Relaxed structures from a DFT study of one HF molecule in organosilicate glass (SiCOH) with two methyl groups to three Si (modelled as Si27C18O45H54)

They can include metastable forms, forms that only their symmetry keeps from distorting, and reference structures, such as a clean host or a free molecule. Many lattices were held, and may come from another functional. Learned potentials proposed many of the starting structures, and made any amorphous part.

A cell of the film (18 C, 54 H, 45 O and 27 Si atoms), relaxed in r2SCAN+rVV10:
144
Lattice="12.579 0.0609 0.2249 0.062 11.8359 0.0011 0.2299 -0.0009 12.4264" pbc="T T T"
C 11.403 2.695 0.247
H 7.477 8.281 0.19
C 6.582 8.902 0.308
O 0.938 9.422 0.29
O 8.129 11.313 0.282
O 12.246 11.807 0.306
Si 2.54 9.184 0.388
H 2.909 4.322 0.472
Si 4.333 11.784 0.464
H 9.048 5.891 0.704
O 3.248 10.615 0.677
H 5.857 8.341 0.905
O 3.666 1.34 1.027
Si 2.199 2.038 1.002
C 10.781 9.498 1.084
Si 12.354 10.426 1.136
Si 7.006 10.492 1.135
H 6.064 6.132 1.151
H 11.62 2.867 1.307
C 2.356 3.84 1.283
H 5.588 4.435 1.336
H 10.673 6.227 1.325
O 5.689 11.445 1.269
H 1.368 4.308 1.356
H 9.942 10.13 1.381
C 9.734 5.705 1.538
H 9.945 4.632 1.568
H 2.459 7.042 1.593
H 4.424 5.723 1.671
H 10.815 8.623 1.738
C 5.473 5.44 1.759
C 2.878 8.036 1.785
H 3.941 7.925 2.011
O 1.241 1.387 2.131
H 2.888 4.021 2.221
O 0.193 10.806 2.438
H 9.013 1.918 2.502
O 7.603 10.237 2.625
H 2.394 8.431 2.687
O 8.508 7.784 3.033
Si 0.439 0.403 3.118
Si 8.993 6.238 3.132
O 7.703 5.293 3.478
Si 6.072 5.426 3.494
H 8.46 0.7 3.649
C 8.848 1.72 3.567
O 11.636 1.201 3.742
Si 8.195 9.222 3.745
H 10.505 10.081 3.791
H 8.078 2.416 3.914
H 2.844 5.433 3.917
H 1.083 5.374 4.164
O 5.438 4.163 4.293
O 5.674 6.786 4.318
O 1.352 0.143 4.429
O 10.071 6.078 4.354
Si 10.415 1.968 4.485
C 9.719 9.883 4.525
O 10.786 3.56 4.565
C 2.052 5.425 4.67
O 7.042 8.971 4.883
H 5.017 1.288 5.15
H 9.536 10.802 5.089
O 1.94 2.593 5.184
H 2.106 6.382 5.202
H 10.099 9.13 5.225
Si 10.341 4.877 5.407
Si 6.386 7.631 5.511
H 6.695 1.665 5.574
Si 1.59 1.102 5.708
Si 5.303 3.626 5.836
C 5.651 1.83 5.858
Si 2.272 4.046 5.867
O 10.324 1.435 6.032
O 7.562 6.741 6.189
O 9 4.551 6.263
O 3.811 3.997 6.405
O 11.543 5.3 6.416
H 7.375 11.052 6.409
O 2.786 0.545 6.633
O 0.253 1.088 6.6
O 5.302 7.984 6.647
H 5.505 1.393 6.848
O 6.382 4.426 6.759
H 12.664 7.931 6.944
H 11.634 9.367 6.894
Si 7.73 5.307 6.957
O 1.239 4.223 7.126
O 4.089 10.192 7.244
H 8.413 0.284 7.302
Si 11.352 1.569 7.279
H 8.775 10.379 7.26
C 7.99 11.141 7.31
C 12.075 8.617 7.561
Si 12.233 4.507 7.679
Si 2.937 11.207 7.742
O 11.429 3.09 7.821
O 1.53 10.437 7.822
Si 4.872 8.928 7.879
H 11.256 8.047 8.011
O 10.836 0.559 8.426
Si 0.507 9.437 8.591
O 6.157 9.47 8.705
H 4.154 2.898 8.809
C 8.015 5.582 8.751
Si 6.958 10.896 8.798
O 5.836 0.296 8.925
H 8.817 6.309 8.913
O 3.911 8.1 8.868
H 7.108 5.979 9.218
O 3.305 11.808 9.199
H 8.283 4.652 9.263
C 12.057 5.398 9.271
H 12.57 6.362 9.284
H 2.485 5.467 9.426
H 11.001 5.556 9.513
O 1.359 8.419 9.531
Si 4.552 0.716 9.836
C 4.315 2.536 9.831
O 12.101 10.398 9.751
Si 11.428 11.86 9.866
H 7.973 2.081 9.982
Si 2.801 7.838 10.025
H 12.491 4.777 10.063
H 5.18 3.066 10.243
O 7.836 10.842 10.165
C 2.705 6.03 10.339
O 12.44 1.119 10.413
H 3.428 2.8 10.415
H 3.668 5.676 10.723
O 10.189 11.761 10.887
C 7.958 1.756 11.028
H 1.936 5.793 11.082
Si 8.599 11.847 11.193
O 4.833 0.109 11.317
H 6.936 1.86 11.402
O 3.274 8.615 11.376
H 8.593 2.438 11.603
H 6.383 9.068 11.74
Si 12.728 1.375 11.998
O 1.718 1.723 11.981
H 11.755 3.643 12.141
H 10.826 9.157 12.485
H 10.584 2.393 12.592

A cell of the film with one added HF (18 C, 1 F, 55 H, 45 O and 27 Si atoms), relaxed in r2SCAN+rVV10:
146
Lattice="12.1381 -0.1756 0.0355 -0.1779 12.2876 0.3125 0.0369 0.3095 12.2571" pbc="T T T"
H 10.849 5.056 0.366
H 9.26 3.162 0.617
F 8.647 6.518 0.645
H 3.944 9.625 0.597
C 4.395 10.624 0.555
O 1.872 11.819 0.714
C 9.787 2.226 0.815
H 8.105 5.757 0.873
H 9.044 1.436 0.971
Si 10.614 9.279 1.007
H 5.402 10.566 0.976
O 4.071 1.062 1.069
O 7.102 4.538 1.08
O 4.684 6.862 1.186
Si 5.468 1.821 1.275
C 11.373 5.129 1.321
O 11.666 10.509 1.28
H 8.591 10.613 1.349
H 12.073 4.292 1.39
H 8.246 8.867 1.361
Si 3.311 11.821 1.434
Si 0.117 6.898 1.46
O 11.22 7.95 1.703
C 8.954 9.636 1.684
O 6.604 0.774 1.777
H 10.338 2.35 1.753
H 10.626 5.029 2.116
O 5.387 3.032 2.364
Si 6.505 4.203 2.607
O 1.072 6.779 2.769
Si 4.959 6.851 2.769
H 8.958 9.644 2.778
O 3.142 11.491 3.016
O 5.778 5.522 3.184
O 5.856 8.142 3.155
O 6.407 10.708 3.22
O 8.63 0.065 3.277
H 8.418 2.838 3.333
O 2.163 9.097 3.389
Si 6.848 12.253 3.427
H 11.507 12.169 3.519
O 3.576 6.864 3.596
C 7.869 3.702 3.717
H 8.575 4.53 3.848
Si 2.102 7.515 3.753
H 11.034 10.514 3.881
H 1.286 1.086 3.958
H 0.777 2.78 4.119
Si 5.879 9.45 4.093
Si 2.945 10.322 4.105
H 2.475 2.336 4.321
H 10.897 5.981 4.338
C 11.096 11.523 4.298
O 6.301 0.58 4.425
C 1.448 2.009 4.516
O 4.387 9.777 4.622
H 7.481 3.434 4.705
H 10.802 7.71 4.687
Si 9.453 12.09 4.863
C 10.907 6.72 5.144
H 11.802 11.483 5.134
O 1.614 7.35 5.278
O 9.681 1.209 5.367
O 6.841 9.224 5.367
O 2.15 10.86 5.397
H 10.031 6.547 5.778
O 8.802 10.934 5.805
O 4.251 0.095 5.992
Si 5.838 0.371 5.982
H 10.172 4.169 6.053
Si 0.319 6.793 6.098
Si 1.216 1.813 6.337
H 5.708 2.753 6.515
O 0.648 5.248 6.499
Si 7.524 10.208 6.489
Si 10.203 1.839 6.777
H 3.772 5.522 6.818
Si 2.725 11.589 6.753
O 1.816 0.409 6.896
O 11.808 1.668 6.857
C 9.758 3.617 6.902
H 8.678 3.788 6.932
O 6.436 11.354 6.904
C 6.181 1.878 6.974
H 7.251 2.061 7.084
O 2.008 3.037 7.066
O 0.179 7.701 7.433
Si 1.66 4.539 7.568
H 8.825 8.487 7.551
H 10.201 4.036 7.813
C 3.223 5.495 7.765
H 3.767 9.622 7.76
C 8.044 9.171 7.902
O 9.492 0.993 7.968
H 5.754 1.761 7.977
H 3.021 6.527 8.07
C 3.043 10.375 8.091
H 7.208 8.572 8.271
H 2.121 9.863 8.38
H 3.873 5.042 8.524
H 8.458 9.751 8.729
O 0.816 4.433 8.958
H 9.683 6.91 9.003
Si 12.013 7.706 9.046
H 3.443 10.87 8.982
O 11.766 9.302 9.278
Si 9.45 0.37 9.46
H 6.987 11.769 9.54
H 7.201 4.264 9.566
H 10.794 5.642 9.556
C 10.57 6.712 9.614
O 1.226 7.456 9.81
O 10.101 11.257 9.764
H 2.04 1.744 10.009
H 6.132 7.78 9.986
H 7.175 1.006 10.134
H 3.308 2.975 10.137
C 7.532 12.351 10.291
Si 11.221 10.299 10.415
O 10.157 1.408 10.483
Si 1.097 3.96 10.489
C 7.709 4.416 10.526
H 8.204 5.391 10.492
C 2.361 2.63 10.569
H 8.477 3.643 10.621
H 10.313 6.961 10.651
O 0.284 11.386 11.007
O 11.804 3.335 11.15
C 6.095 8.001 11.057
Si 1.823 6.868 11.184
O 3.4 7.199 11.183
H 5.828 9.055 11.171
H 7.506 11.797 11.236
O 1.602 5.272 11.311
H 7.097 7.853 11.473
H 2.56 2.333 11.602
O 5.221 5.334 11.597
O 10.575 9.426 11.631
Si 10.973 2.064 11.72
Si 4.844 6.912 11.843
H 4.509 11.214 11.755
Si 6.479 4.346 11.882
O 5.967 2.815 12.127
O 12.043 0.993 12.305
O 1.096 7.582 12.438
Si 0.383 11.989 12.52

A cell of the film with one added HF (18 C, 1 F, 55 H, 45 O and 27 Si atoms), relaxed in r2SCAN+rVV10:
146
Lattice="12.1381 -0.1756 0.0355 -0.1779 12.2876 0.3125 0.0369 0.3095 12.2571" pbc="T T T"
H 10.813 5.07 0.347
H 9.165 3.168 0.43
H 3.873 9.652 0.625
C 4.318 10.654 0.574
C 9.681 2.232 0.655
H 8.928 1.444 0.769
O 1.808 11.879 0.768
Si 10.589 9.262 0.999
H 5.333 10.6 0.975
O 4.027 1.087 1.117
O 7.039 4.568 1.067
O 4.661 6.897 1.2
Si 5.418 1.868 1.297
C 11.332 5.129 1.308
O 11.648 10.475 1.287
H 8.532 10.57 1.297
H 12.005 4.271 1.375
H 8.214 8.829 1.379
Si 0.09 6.887 1.452
Si 3.256 11.854 1.476
H 10.18 2.364 1.621
O 11.151 7.913 1.69
C 8.92 9.615 1.666
O 6.567 0.828 1.799
H 10.586 5.026 2.102
O 5.332 3.074 2.385
Si 6.477 4.243 2.583
O 1.057 6.806 2.752
Si 4.948 6.878 2.781
H 8.925 9.662 2.759
Si 7.005 0 3.114
O 3.095 11.509 3.055
O 5.763 5.556 3.203
O 5.847 8.173 3.162
O 6.383 10.745 3.2
O 8.617 0.088 3.258
H 8.349 2.836 3.262
O 2.129 9.114 3.434
H 11.513 12.161 3.469
O 3.562 6.897 3.602
F 10.915 3.046 3.744
C 7.824 3.694 3.691
H 8.56 4.488 3.85
Si 2.08 7.523 3.759
H 11.036 10.505 3.836
H 1.283 1.116 3.977
Si 5.87 9.489 4.088
Si 2.923 10.334 4.142
H 1.168 2.872 4.184
C 11.098 11.516 4.248
H 10.44 2.392 4.259
H 2.717 2.041 4.422
H 10.914 5.784 4.395
O 6.313 0.579 4.458
C 1.634 1.961 4.572
H 10.807 7.542 4.599
O 4.381 9.802 4.631
H 7.424 3.395 4.665
Si 9.465 12.102 4.814
C 10.909 6.591 5.135
H 11.801 11.48 5.087
O 9.781 1.275 5.268
O 1.592 7.316 5.277
O 6.86 9.291 5.348
O 2.149 10.855 5.455
H 10.024 6.467 5.769
O 8.812 11.014 5.819
Si 5.846 0.378 6.015
Si 0.313 6.738 6.104
H 10.222 4.174 6.152
O 4.087 12.364 6.345
Si 1.299 1.792 6.373
H 5.709 2.766 6.523
O 0.683 5.214 6.543
Si 7.545 10.246 6.49
O 11.865 1.659 6.82
Si 10.266 1.82 6.758
H 3.808 5.517 6.845
Si 2.746 11.566 6.81
O 6.458 11.373 6.949
O 1.849 0.386 6.985
C 6.179 1.895 6.994
C 9.789 3.579 6.959
H 8.707 3.735 6.968
H 7.249 2.081 7.106
O 2.06 3.016 7.13
O 0.15 7.676 7.418
H 8.941 8.571 7.511
Si 1.705 4.523 7.61
O 9.528 0.872 7.846
C 3.264 5.489 7.795
H 3.789 9.577 7.771
H 10.203 3.95 7.904
C 8.1 9.176 7.866
H 5.748 1.788 7.995
H 3.057 6.521 8.098
C 3.086 10.338 8.127
H 7.299 8.499 8.175
H 2.165 9.836 8.438
H 3.92 5.042 8.552
H 8.442 9.743 8.735
O 0.863 4.426 9.001
H 9.68 6.867 8.993
Si 12.005 7.684 9.034
H 3.518 10.819 9.011
O 11.751 9.279 9.271
Si 9.495 0.383 9.394
H 7.054 4.277 9.554
H 10.799 5.617 9.572
C 10.566 6.686 9.61
H 7.016 11.807 9.568
O 1.22 7.443 9.797
O 10.122 11.261 9.789
C 7.758 0.144 9.956
H 6.175 7.842 10.037
H 7.239 1.104 10.052
H 2.111 1.761 10.056
H 3.376 2.992 10.22
O 10.242 1.506 10.292
H 8.109 5.393 10.429
Si 11.228 10.275 10.418
Si 1.154 3.969 10.534
C 7.604 4.424 10.492
C 2.42 2.644 10.628
H 8.369 3.645 10.556
H 10.311 6.951 10.642
O 0.307 11.327 11.026
C 6.123 8.008 11.117
O 11.866 3.343 11.201
Si 1.822 6.896 11.188
O 3.387 7.285 11.199
O 1.653 5.296 11.338
H 5.914 9.069 11.286
H 7.557 11.948 11.253
H 7.111 7.789 11.539
Si 10.951 2.08 11.64
O 5.156 5.362 11.588
O 10.553 9.406 11.624
H 2.597 2.342 11.663
H 4.41 11.245 11.773
Si 6.423 4.38 11.898
Si 4.823 6.94 11.86
O 5.892 2.843 12.134
O 11.924 0.937 12.258
O 1.048 7.6 12.422
Si 0.345 11.975 12.526

A cell of the film with one added HF (18 C, 1 F, 55 H, 45 O and 27 Si atoms), relaxed in r2SCAN+rVV10:
146
Lattice="12.1381 -0.1756 0.0355 -0.1779 12.2876 0.3125 0.0369 0.3095 12.2571" pbc="T T T"
O 12.045 0.676 0.07
H 10.893 5.008 0.343
C 4.427 10.579 0.542
H 3.987 9.577 0.617
H 9.276 3.131 0.665
O 1.911 11.788 0.679
C 9.846 2.22 0.86
O 4.124 1.028 1.012
Si 10.626 9.289 0.971
H 5.44 10.541 0.952
H 9.138 1.406 1.051
O 7.129 4.512 1.1
Si 5.509 1.799 1.239
O 4.719 6.876 1.182
H -0.012 4.461 1.348
C 11.411 5.109 1.3
O 11.711 10.48 1.264
Si 0.136 6.889 1.429
H 8.244 8.907 1.365
H 8.619 10.638 1.373
Si 3.348 11.793 1.402
O 11.176 7.906 1.601
C 8.979 9.653 1.685
O 6.642 0.795 1.816
H 10.42 2.379 1.778
F 2.964 4.205 2.047
H 10.667 5.006 2.097
H 3.769 3.73 2.218
O 5.334 3.036 2.318
Si 6.508 4.198 2.588
O 1.035 6.826 2.774
Si 4.958 6.84 2.769
H 8.999 9.643 2.779
O 3.178 11.496 2.992
O 5.748 5.492 3.185
O 5.873 8.119 3.176
O 6.417 10.702 3.215
O 8.638 0.047 3.331
H 8.379 2.792 3.34
O 2.172 9.114 3.362
Si 6.859 12.244 3.457
O 3.571 6.886 3.582
H 11.508 12.109 3.559
C 7.805 3.631 3.744
Si 2.101 7.534 3.738
H 8.501 4.451 3.948
H 1.574 1.198 3.95
H 11.016 10.469 3.967
H 0.162 2.253 4.065
Si 5.888 9.443 4.094
Si 2.96 10.329 4.083
H 1.783 2.937 4.192
H 10.891 6.027 4.344
O 6.294 0.556 4.449
C 11.093 11.488 4.357
C 1.166 2.074 4.463
O 4.395 9.779 4.614
H 7.372 3.312 4.696
H 10.812 7.755 4.709
Si 9.458 12.085 4.923
C 10.913 6.759 5.156
H 11.811 11.462 5.183
O 1.624 7.375 5.267
O 9.706 1.214 5.408
O 6.852 9.235 5.37
O 2.149 10.871 5.361
H 10.041 6.588 5.797
O 8.788 10.957 5.885
O 4.221 0.117 5.995
Si 5.813 0.362 6.003
H 10.158 4.196 6.019
Si 0.335 6.817 6.093
Si 1.135 1.86 6.303
O 0.652 5.272 6.495
Si 7.499 10.207 6.524
H 5.687 2.741 6.552
Si 2.679 11.623 6.721
O 1.745 0.44 6.802
Si 10.173 1.892 6.816
H 8.627 3.834 6.84
H 3.778 5.54 6.791
C 9.708 3.669 6.865
O 6.389 11.334 6.932
O 11.775 1.744 6.965
C 6.166 1.863 7
O 2.015 3.049 6.988
H 7.237 2.048 7.106
O 0.212 7.726 7.43
Si 1.674 4.537 7.538
H 8.882 8.572 7.62
C 3.241 5.485 7.744
H 10.107 4.117 7.781
H 3.664 9.658 7.79
C 8.003 9.149 7.929
O 9.434 1.085 8.018
H 5.747 1.737 8.004
H 3.046 6.508 8.083
C 2.957 10.438 8.091
H 7.206 8.447 8.185
H 2.021 9.959 8.388
H 3.898 5.006 8.48
H 8.278 9.718 8.82
O 0.841 4.4 8.931
H 9.732 6.916 9.032
Si -0.078 7.902 9.008
H 3.362 10.949 8.972
O 11.78 9.317 9.268
Si 9.443 0.386 9.476
H 6.979 11.785 9.548
H 7.257 4.226 9.585
H 10.858 5.646 9.554
C 10.632 6.715 9.623
O 10.123 11.291 9.688
O 1.279 7.498 9.806
H 2.103 1.741 10.04
H 6.25 7.719 10.018
H 7.184 0.957 10.244
H 3.348 2.998 10.167
C 7.54 12.316 10.324
Si 11.22 10.334 10.377
O 10.157 1.374 10.542
Si 1.117 3.951 10.471
C 7.762 4.428 10.537
H 8.217 5.42 10.467
C 2.4 2.643 10.587
H 8.564 3.692 10.649
H 10.399 6.956 10.666
O 0.283 11.405 10.986
O 11.825 3.31 11.129
C 6.171 7.939 11.087
Si 1.863 6.87 11.172
O 3.447 7.17 11.173
H 5.934 9.001 11.197
H 7.538 11.699 11.231
O 1.592 5.285 11.269
H 7.155 7.765 11.539
H 2.585 2.374 11.631
O 5.256 5.297 11.613
O 10.538 9.485 11.594
Si 11.005 2.054 11.743
H 4.525 11.142 11.734
Si 6.545 4.345 11.905
Si 4.881 6.873 11.851
O 6.044 2.792 12.11
O 1.142 7.583 12.433
Si 0.414 11.981 12.508

A cell of the film with one added HF (18 C, 1 F, 55 H, 45 O and 27 Si atoms), relaxed in r2SCAN+rVV10:
146
Lattice="12.1381 -0.1756 0.0355 -0.1779 12.2876 0.3125 0.0369 0.3095 12.2571" pbc="T T T"
O 12.019 0.7 0.059
H 10.818 5.115 0.321
H 3.949 9.65 0.512
C 4.416 10.644 0.502
H 9.268 3.176 0.602
O 1.9 11.844 0.677
C 9.798 2.24 0.789
H 9.057 1.446 0.929
H 5.415 10.565 0.937
Si 10.657 9.3 1.011
O 4.102 1.067 1.073
O 7.069 4.592 1.078
O 4.65 6.715 1.229
Si 5.5 1.829 1.278
H 12.011 4.294 1.326
C 11.348 5.162 1.277
O 11.71 10.522 1.284
Si 0.149 6.897 1.438
H 8.29 8.845 1.398
H 8.601 10.587 1.37
Si 3.337 11.829 1.403
H 10.34 2.352 1.734
O 11.248 7.951 1.682
C 8.995 9.624 1.708
O 6.635 0.777 1.779
H 10.604 5.074 2.076
O 5.408 3.034 2.375
Si 6.546 4.199 2.584
O 1.09 6.743 2.753
Si 4.951 6.806 2.797
H 9.007 9.64 2.801
O 3.15 11.46 2.974
O 5.838 8.121 3.122
H 8.476 2.842 3.24
O 6.395 10.693 3.176
O 8.634 0.012 3.297
O 5.816 5.502 3.279
O 2.188 9.057 3.348
Si 6.854 12.232 3.421
O 3.581 6.817 3.642
H 11.51 12.099 3.571
C 7.913 3.671 3.678
Si 2.107 7.486 3.751
H 1.48 1.13 3.942
H 8.607 4.499 3.864
H 11.031 10.454 3.979
H 0.286 2.433 4.055
Si 5.875 9.438 4.06
Si 2.947 10.297 4.066
H 2.012 2.792 4.217
H 10.88 6.018 4.346
O 6.298 0.549 4.415
C 11.088 11.477 4.364
C 1.234 2.061 4.461
H 7.529 3.338 4.646
O 4.387 9.762 4.599
H 10.776 7.74 4.736
Si 9.44 12.063 4.902
H 6.084 5.471 4.956
C 10.887 6.739 5.169
H 11.789 11.463 5.205
O 1.592 7.355 5.266
O 6.852 9.215 5.32
O 2.131 10.835 5.343
O 9.675 1.199 5.374
H 10.013 6.546 5.8
O 4.207 0.104 5.933
F 6.249 5.392 5.889
O 8.774 10.934 5.868
Si 5.801 0.353 5.964
H 10.147 4.175 6.058
Si 0.309 6.802 6.106
Si 1.139 1.838 6.298
H 5.774 2.75 6.508
O 0.636 5.259 6.507
Si 7.476 10.185 6.49
Si 2.68 11.601 6.691
O 1.75 0.415 6.793
Si 10.156 1.854 6.788
H 8.604 3.798 6.845
H 3.816 5.489 6.809
O 11.762 1.704 6.912
C 9.684 3.626 6.883
O 6.36 11.311 6.885
C 6.157 1.839 6.979
O 1.986 3.032 7.014
H 7.227 1.958 7.165
O 0.196 7.724 7.435
Si 1.67 4.533 7.546
H 8.726 8.44 7.584
C 3.239 5.474 7.739
H 3.665 9.617 7.72
H 10.072 4.052 7.815
C 7.934 9.124 7.906
O 9.443 1.001 7.975
H 5.66 1.737 7.952
H 3.041 6.51 8.034
C 2.986 10.411 8.051
H 7.075 8.521 8.213
H 2.051 9.95 8.38
H 3.876 5.024 8.511
H 8.302 9.691 8.764
O 0.847 4.423 8.95
H 3.435 10.908 8.917
Si -0.083 7.903 9.015
H 9.719 6.945 9.072
O 11.782 9.318 9.286
Si 9.457 0.393 9.472
H 10.841 5.649 9.537
H 7.236 4.266 9.573
C 10.629 6.718 9.637
H 6.989 11.791 9.649
O 1.282 7.495 9.802
O 10.095 11.268 9.759
H 2.097 1.756 10.025
H 3.358 2.996 10.138
H 7.203 1.058 10.188
H 6.33 7.848 10.178
Si 11.224 10.322 10.409
C 7.555 12.396 10.366
O 10.219 1.435 10.452
Si 1.146 3.973 10.482
C 7.742 4.417 10.534
H 8.243 5.389 10.494
C 2.415 2.649 10.575
H 8.509 3.643 10.631
H 10.424 6.938 10.691
O 0.283 11.412 10.999
O 11.858 3.357 11.166
Si 1.88 6.893 11.17
O 3.457 7.237 11.188
O 1.657 5.298 11.285
C 6.209 7.967 11.259
H 7.55 11.877 11.331
O 5.227 5.306 11.54
H 6.001 9.021 11.464
H 2.617 2.365 11.611
O 10.586 9.452 11.637
Si 11.006 2.089 11.708
H 7.167 7.714 11.73
H 4.548 11.261 11.712
Si 6.509 4.36 11.89
Si 4.872 6.867 11.874
O 6.006 2.818 12.134
O 1.137 7.589 12.429
Si 0.405 12.013 12.511

A cell of the film with one added HF (18 C, 1 F, 55 H, 45 O and 27 Si atoms), relaxed in r2SCAN+rVV10:
146
Lattice="12.1381 -0.1756 0.0355 -0.1779 12.2876 0.3125 0.0369 0.3095 12.2571" pbc="T T T"
O 1.143 7.309 0.206
H 10.826 5.172 0.298
C 4.522 10.659 0.413
H 4.091 9.651 0.463
H 9.311 3.144 0.554
O 1.968 11.788 0.552
C 9.859 2.217 0.737
H 9.129 1.408 0.856
H 5.521 10.626 0.853
O 4.107 1.073 0.999
Si 10.696 9.328 1.045
O 7.101 4.571 1.103
Si 5.497 1.833 1.263
H 12.002 4.322 1.299
C 11.35 5.198 1.258
O 4.584 6.777 1.254
O 11.762 10.55 1.267
Si 3.399 11.813 1.291
H 8.323 8.925 1.427
Si 0.172 6.916 1.455
H 8.678 10.657 1.456
H 10.381 2.327 1.693
O 11.291 7.985 1.722
O 6.598 0.766 1.813
C 9.048 9.675 1.764
H 10.598 5.108 2.05
O 5.39 3.026 2.367
Si 6.522 4.2 2.602
O 1.091 6.724 2.782
Si 4.935 6.793 2.822
H 9.058 9.654 2.857
O 3.211 11.431 2.858
O 5.783 5.49 3.244
O 5.831 8.107 3.151
O 6.437 10.664 3.177
O 8.607 0.071 3.326
H 8.437 2.817 3.284
O 2.207 9.048 3.302
Si 6.832 12.215 3.44
H 11.422 11.909 3.507
C 7.874 3.653 3.71
O 3.577 6.816 3.695
Si 2.108 7.494 3.761
H 0.348 1.661 3.897
H 8.573 4.476 3.897
H 2.023 2.213 4.027
Si 2.959 10.312 3.98
Si 5.869 9.431 4.063
H 10.921 10.354 4.15
H 0.699 3.353 4.3
H 10.864 6.02 4.364
C 11.023 11.416 4.396
O 6.254 0.441 4.469
C 1.019 2.315 4.455
O 4.382 9.799 4.585
H 7.477 3.326 4.676
H 10.745 7.743 4.737
Si 9.409 12.1 4.926
C 10.869 6.749 5.181
O 2.101 10.911 5.198
H 11.768 11.486 5.194
O 1.566 7.42 5.275
O 6.825 9.215 5.349
O 9.702 1.233 5.393
H 10.001 6.554 5.819
O 8.681 11.017 5.903
Si 5.738 0.294 6.009
H 10.021 4.217 6.136
Si 0.297 6.831 6.111
Si 1.054 1.95 6.262
O 3.974 12.347 6.342
O 0.641 5.286 6.493
Si 7.459 10.164 6.519
O 1.634 0.48 6.611
H 5.683 2.671 6.567
Si 2.542 11.617 6.61
H 3.768 5.569 6.668
Si 10.116 1.885 6.831
H 8.49 3.773 6.915
C 6.134 1.777 7.011
O 11.723 1.831 6.989
O 1.996 3.066 6.989
C 9.574 3.638 6.95
O 6.28 11.236 6.987
H 7.21 1.925 7.117
Si 1.697 4.572 7.52
O 0.175 7.72 7.459
C 3.272 5.518 7.644
H 8.927 8.604 7.614
H 3.301 9.58 7.746
H 9.945 4.057 7.893
C 8.009 9.122 7.916
O 9.409 0.976 7.981
H 5.712 1.654 8.015
H 3.09 6.543 7.986
H 1.593 9.941 8.038
C 2.588 10.384 7.954
H 7.253 8.376 8.172
H 3.961 5.046 8.354
H 5.68 10.762 8.425
H 8.238 9.711 8.808
O 0.922 4.487 8.948
H 2.845 10.824 8.921
H 9.749 6.8 9.004
Si 12.025 7.716 9.076
O 11.665 9.294 9.284
F 5.419 10.459 9.296
Si 9.476 0.441 9.511
H 7.205 4.215 9.596
H 10.889 5.605 9.652
C 10.623 6.666 9.651
O 1.263 7.55 9.836
O 10.019 11.265 9.814
H 2.177 1.82 9.981
H 6.982 11.88 10.04
H 3.44 3.058 10.111
C 7.8 0.311 10.247
H 6.407 7.826 10.248
H 7.293 1.282 10.253
O 10.376 1.484 10.365
H 8.118 5.484 10.423
Si 11.167 10.311 10.423
C 2.498 2.704 10.544
Si 1.226 4.025 10.478
C 7.714 4.473 10.533
H 8.552 3.782 10.656
H 10.326 6.957 10.665
O 0.255 11.4 10.954
O 11.948 3.4 11.175
Si 1.912 6.947 11.184
O 3.488 7.293 11.171
O 1.718 5.347 11.289
C 6.262 7.956 11.325
H 6.078 9.019 11.496
H 2.705 2.401 11.574
O 5.216 5.327 11.609
H 4.648 11.229 11.61
H 7.694 12.27 11.604
Si 11.103 2.109 11.671
O 10.58 9.449 11.678
H 7.195 7.679 11.83
Si 6.512 4.383 11.918
Si 4.876 6.902 11.912
O 6.036 2.827 12.132
O 12.151 1.024 12.276
Si 0.453 12.007 12.455
